Relaxed structures from a DFT study of HNMe2 adsorbed on Si(100)-(2×1), with one F on each dimer atom

They can include metastable forms and reference structures, such as a clean host or a free molecule. Learned potentials proposed many of the starting structures, and made any amorphous part.

A slab (C2F8H23NSi56), relaxed in r2SCAN+rVV10 with the first 32 atoms held:
90
Lattice="10.8715 0 0 0 10.8715 0 0 0 31" pbc="T T F"
H 0.805 0.805 5.004
H 6.24 0.804 5
H 1.912 1.912 5.004
H 7.35 1.914 5
H 3.523 3.523 5.004
H 8.957 3.522 5
H 4.63 4.63 5.004
H 10.068 4.632 5
H 0.804 6.24 5
H 6.241 6.241 5.004
H 7.348 7.348 5.004
H 1.914 7.35 5
H 3.522 8.957 5
H 8.959 8.959 5.004
H 4.632 10.068 5
H 10.066 10.066 5.004
Si 0 0 5.927
Si 5.436 0 5.927
Si 2.718 2.718 5.927
Si 8.154 2.718 5.927
Si 0 5.436 5.927
Si 5.436 5.436 5.927
Si 2.718 8.154 5.927
Si 8.154 8.154 5.927
Si 4.077 1.359 7.286
Si 9.513 1.359 7.286
Si 1.359 4.077 7.286
Si 6.795 4.077 7.286
Si 4.077 6.795 7.286
Si 9.513 6.795 7.286
Si 1.359 9.513 7.286
Si 6.795 9.513 7.286
Si 8.137 0.018 8.643
Si 5.457 2.697 8.637
Si 10.857 2.736 8.645
Si 8.177 5.416 8.64
Si 2.689 5.465 8.645
Si 0.017 8.138 8.646
Si 5.419 8.169 8.645
Si 2.738 10.849 8.64
Si 1.355 1.343 9.933
Si 4.075 4.079 9.915
Si 6.811 6.8 9.933
Si 9.512 9.513 9.941
Si 6.795 1.359 10.061
Si 9.524 4.088 10.065
Si 1.35 6.804 10.082
Si 4.066 9.501 10.064
Si 2.72 2.715 11.238
Si 5.439 5.434 11.238
Si 8.16 8.157 11.278
Si 10.869 10.866 11.277
Si 8.172 2.72 11.435
Si 5.434 10.853 11.435
Si 10.853 5.461 11.484
Si 2.693 8.172 11.484
Si 9.552 1.302 12.722
Si 4.022 1.391 12.69
Si 1.417 4.022 12.71
Si 6.763 4.133 12.69
Si 4.133 6.737 12.709
Si 6.852 9.473 12.723
Si 9.462 6.902 12.788
Si 1.252 9.564 12.787
Si 2.209 0.526 13.913
Si 0.49 2.226 13.908
Si 4.99 3.164 13.869
Si 3.298 4.856 13.865
Si 7.628 5.945 13.913
Si 5.928 7.663 13.908
Si 8.683 10.342 13.916
Si 10.45 8.577 14.188
H 1.374 6.775 14.276
N 0.902 7.255 15.044
H 10.42 5.638 15.225
H 2.532 8.597 15.203
F 2.612 0.189 15.437
F 0.122 2.653 15.415
F 5.347 2.807 15.391
F 3.005 5.149 15.431
F 7.967 5.54 15.436
F 5.499 8.03 15.416
F 8.184 10.842 15.362
C 1.942 7.948 15.848
F 10.137 8.895 15.768
C 0.21 6.224 15.861
H 0.936 5.562 16.326
H 2.601 7.223 16.32
H 10.487 6.726 16.619
H 1.448 8.557 16.601

A slab (C2F8H23NSi56), relaxed in r2SCAN+rVV10 with the first 32 atoms held:
90
Lattice="10.8715 0 0 0 10.8715 0 0 0 31" pbc="T T F"
H 0.805 0.805 5.004
H 6.24 0.804 5
H 1.912 1.912 5.004
H 7.35 1.914 5
H 3.523 3.523 5.004
H 8.957 3.522 5
H 4.63 4.63 5.004
H 10.068 4.632 5
H 0.804 6.24 5
H 6.241 6.241 5.004
H 7.348 7.348 5.004
H 1.914 7.35 5
H 3.522 8.957 5
H 8.959 8.959 5.004
H 4.632 10.068 5
H 10.066 10.066 5.004
Si 0 0 5.927
Si 5.436 0 5.927
Si 2.718 2.718 5.927
Si 8.154 2.718 5.927
Si 0 5.436 5.927
Si 5.436 5.436 5.927
Si 2.718 8.154 5.927
Si 8.154 8.154 5.927
Si 4.077 1.359 7.286
Si 9.513 1.359 7.286
Si 1.359 4.077 7.286
Si 6.795 4.077 7.286
Si 4.077 6.795 7.286
Si 9.513 6.795 7.286
Si 1.359 9.513 7.286
Si 6.795 9.513 7.286
Si 8.135 0.018 8.644
Si 5.453 2.701 8.642
Si 10.85 2.738 8.645
Si 8.17 5.418 8.64
Si 2.698 5.456 8.644
Si 0.027 8.127 8.643
Si 5.415 8.178 8.645
Si 2.737 10.854 8.64
Si 1.361 1.359 9.929
Si 4.076 4.077 9.934
Si 6.793 6.797 9.93
Si 9.519 9.506 9.925
Si 6.791 1.361 10.064
Si 9.506 4.08 10.065
Si 1.364 6.791 10.078
Si 4.076 9.523 10.069
Si 2.726 2.706 11.259
Si 5.438 5.437 11.259
Si 8.168 8.143 11.256
Si 0.007 10.861 11.254
Si 5.431 0.015 11.465
Si 8.139 2.723 11.456
Si 0.006 5.415 11.46
Si 2.735 8.156 11.463
Si 9.555 1.294 12.702
Si 1.428 4.003 12.717
Si 6.71 4.121 12.736
Si 4.15 6.744 12.729
Si 9.477 6.837 12.73
Si 6.867 9.472 12.706
Si 1.312 9.558 12.732
Si 4.034 1.44 12.755
Si 2.209 0.512 13.914
Si 0.483 2.205 13.89
Si 4.801 3.36 13.907
Si 7.653 5.93 13.904
Si 5.973 7.662 13.889
Si 10.38 8.646 13.935
Si 8.671 10.36 13.918
Si 2.973 5.197 14.057
F 1.73 6.253 14.493
F 2.571 0.165 15.449
F 0.073 2.573 15.41
F 7.996 5.564 15.436
F 5.62 8.036 15.425
F 8.28 10.749 15.429
F 5.226 3.007 15.452
F 10.732 8.304 15.467
N 3.328 5.111 16.003
H 2.687 3.094 16.138
H 4.296 4.808 16.109
H 3.743 7.173 16.258
H 1.444 4.316 16.501
C 2.49 4.049 16.623
C 3.163 6.393 16.744
H 2.113 6.665 16.74
H 2.732 3.966 17.683
H 3.518 6.256 17.766

A slab (C2F8H23NSi56), relaxed in r2SCAN+rVV10 with the first 32 atoms held:
90
Lattice="10.8715 0 0 0 10.8715 0 0 0 31" pbc="T T F"
H 0.805 0.805 5.004
H 6.24 0.804 5
H 1.912 1.912 5.004
H 7.35 1.914 5
H 3.523 3.523 5.004
H 8.957 3.522 5
H 4.63 4.63 5.004
H 10.068 4.632 5
H 0.804 6.24 5
H 6.241 6.241 5.004
H 7.348 7.348 5.004
H 1.914 7.35 5
H 3.522 8.957 5
H 8.959 8.959 5.004
H 4.632 10.068 5
H 10.066 10.066 5.004
Si 0 0 5.927
Si 5.436 0 5.927
Si 2.718 2.718 5.927
Si 8.154 2.718 5.927
Si 0 5.436 5.927
Si 5.436 5.436 5.927
Si 2.718 8.154 5.927
Si 8.154 8.154 5.927
Si 4.077 1.359 7.286
Si 9.513 1.359 7.286
Si 1.359 4.077 7.286
Si 6.795 4.077 7.286
Si 4.077 6.795 7.286
Si 9.513 6.795 7.286
Si 1.359 9.513 7.286
Si 6.795 9.513 7.286
Si 8.132 0.021 8.641
Si 5.451 2.699 8.639
Si 10.861 2.735 8.64
Si 8.17 5.42 8.646
Si 2.698 5.456 8.645
Si 0.02 8.133 8.64
Si 5.416 8.174 8.643
Si 2.738 10.85 8.648
Si 1.367 1.366 9.94
Si 4.074 4.073 9.932
Si 6.78 6.789 9.939
Si 9.51 9.511 9.925
Si 6.788 1.359 10.061
Si 9.528 4.082 10.057
Si 1.367 6.808 10.068
Si 4.071 9.501 10.074
Si 0.002 10.867 11.248
Si 2.718 2.732 11.281
Si 5.415 5.432 11.268
Si 8.143 8.159 11.254
Si 8.169 2.716 11.427
Si 5.421 0.004 11.453
Si 0.011 5.448 11.454
Si 2.744 8.121 11.484
Si 9.552 1.292 12.704
Si 4.038 1.431 12.742
Si 1.401 4.037 12.745
Si 6.789 4.147 12.688
Si 9.468 6.869 12.721
Si 6.82 9.451 12.723
Si 1.328 9.58 12.715
Si 4.051 6.606 12.783
Si 2.205 0.533 13.931
Si 0.465 2.22 13.911
Si 5.049 3.209 13.92
Si 7.647 5.966 13.9
Si 5.878 7.621 13.86
Si 10.366 8.699 13.897
Si 8.628 10.373 13.907
Si 3.166 4.681 14.199
F 2.691 3.489 15.329
F 2.569 0.109 15.44
F 0.002 2.607 15.403
F 5.534 2.766 15.392
F 7.995 5.598 15.432
H 0.857 6.093 15.441
H 3.144 6.842 15.372
F 5.467 7.98 15.393
F 10.742 8.331 15.428
F 8.267 10.752 15.427
N 2.947 5.9 15.709
C 1.557 5.879 16.247
H 4.945 5.639 16.366
H 1.36 4.889 16.648
C 3.939 5.602 16.782
H 1.454 6.641 17.018
H 3.736 4.607 17.166
H 3.85 6.348 17.571

A slab (C2F8H23NSi56), relaxed in r2SCAN+rVV10 with the first 32 atoms held:
90
Lattice="10.8715 0 0 0 10.8715 0 0 0 31" pbc="T T F"
H 0.805 0.805 5.004
H 6.24 0.804 5
H 1.912 1.912 5.004
H 7.35 1.914 5
H 3.523 3.523 5.004
H 8.957 3.522 5
H 4.63 4.63 5.004
H 10.068 4.632 5
H 0.804 6.24 5
H 6.241 6.241 5.004
H 7.348 7.348 5.004
H 1.914 7.35 5
H 3.522 8.957 5
H 8.959 8.959 5.004
H 4.632 10.068 5
H 10.066 10.066 5.004
Si 0 0 5.927
Si 5.436 0 5.927
Si 2.718 2.718 5.927
Si 8.154 2.718 5.927
Si 0 5.436 5.927
Si 5.436 5.436 5.927
Si 2.718 8.154 5.927
Si 8.154 8.154 5.927
Si 4.077 1.359 7.286
Si 9.513 1.359 7.286
Si 1.359 4.077 7.286
Si 6.795 4.077 7.286
Si 4.077 6.795 7.286
Si 9.513 6.795 7.286
Si 1.359 9.513 7.286
Si 6.795 9.513 7.286
Si 8.129 0.021 8.642
Si 5.452 2.698 8.645
Si 10.856 2.738 8.643
Si 8.178 5.416 8.641
Si 2.699 5.452 8.645
Si 0.021 8.129 8.642
Si 5.416 8.178 8.641
Si 2.738 10.856 8.643
Si 1.365 1.364 9.936
Si 4.07 4.07 9.94
Si 6.798 6.799 9.921
Si 9.508 9.508 9.92
Si 6.789 1.359 10.071
Si 9.519 4.078 10.068
Si 1.359 6.789 10.071
Si 4.078 9.518 10.069
Si 5.44 5.441 11.241
Si 10.867 10.867 11.237
Si 2.716 2.715 11.29
Si 8.154 8.153 11.255
Si 5.428 0.007 11.473
Si 8.158 2.716 11.45
Si 0.007 5.428 11.472
Si 2.717 8.158 11.451
Si 9.578 1.3 12.706
Si 6.745 4.139 12.704
Si 4.139 6.744 12.707
Si 9.46 6.851 12.725
Si 6.852 9.459 12.725
Si 1.301 9.579 12.706
Si 4.018 1.411 12.771
Si 1.413 4.017 12.77
Si 4.952 3.237 13.928
Si 3.238 4.949 13.929
Si 7.651 5.939 13.92
Si 5.94 7.65 13.92
Si 10.374 8.662 13.917
Si 8.663 10.374 13.917
Si 2.202 0.488 13.961
Si 0.489 2.201 13.96
F 10.798 2.573 15.412
F 5.438 2.901 15.423
F 2.898 5.428 15.426
F 8.031 5.544 15.427
F 5.546 8.03 15.428
F 10.767 8.277 15.424
F 2.57 10.794 15.412
F 8.278 10.767 15.424
H 3.508 3.493 16.637
N 2.806 2.779 16.793
H 4.272 1.284 17.001
H 1.296 4.226 17.02
C 3.436 1.703 17.558
C 1.724 3.388 17.567
H 2.709 0.91 17.728
H 0.94 2.65 17.73
H 3.802 2.048 18.536
H 2.067 3.745 18.549
